Relaxed crystal structures

Ba2OSe (R-3m), relaxed in r2SCAN+rVV10:
{"group": "R-3m", "cell": {"a": 4.247, "c": 21.18}, "sites": [["Ba", "6c", 0, 0, 0.264], ["O", "3a", 0, 0, 0], ["Se", "3b", 0, 0, 0.5]]}

BaHgOSe (P63mc), relaxed in r2SCAN+rVV10:
{"group": "P6_3mc", "cell": {"a": 4.331, "c": 12.407}, "sites": [["Hg", "2a", 0, 0, 0], ["Se", "2b", "1/3", "2/3", 0.5809], ["Ba", "2b", "1/3", "2/3", 0.2773], ["O", "2a", 0, 0, 0.3247]]}

Ba3Cd2O3Se2 (R3m), relaxed in r2SCAN+rVV10:
{"group": "R3m", "cell": {"a": 4.232, "c": 46.906}, "sites": [["Cd", "3a", 0, 0, 0], ["Cd", "3a", 0, 0, 0.136], ["Se", "3a", 0, 0, 0.6892], ["Se", "3a", 0, 0, 0.4919], ["Ba", "3a", 0, 0, 0.4083], ["Ba", "3a", 0, 0, 0.8775], ["Ba", "3a", 0, 0, 0.6064], ["O", "3a", 0, 0, 0.0909], ["O", "3a", 0, 0, 0.2308], ["O", "3a", 0, 0, 0.955]]}

La2CdO2Se2 (P42/nmc), relaxed in r2SCAN+rVV10:
{"group": "P4_2/nmc", "origin": 1, "cell": {"a": 4.064, "c": 18.594}, "sites": [["Cd", "2a", 0, 0, 0], ["Se", "4d", 0, 0.5, 0.0924], ["La", "4d", 0, 0.5, 0.3159], ["O", "4c", 0, 0, 0.2489]]}
